Relaxed crystal structures

Be2CdAs2 (P-3m1), relaxed in r2SCAN:
{"group": "P-3m1", "cell": {"a": 3.814, "c": 6.681}, "sites": [["As", "2d", "1/3", "2/3", 0.273], ["Be", "2d", "1/3", "2/3", 0.6211], ["Cd", "1a", 0, 0, 0]]}
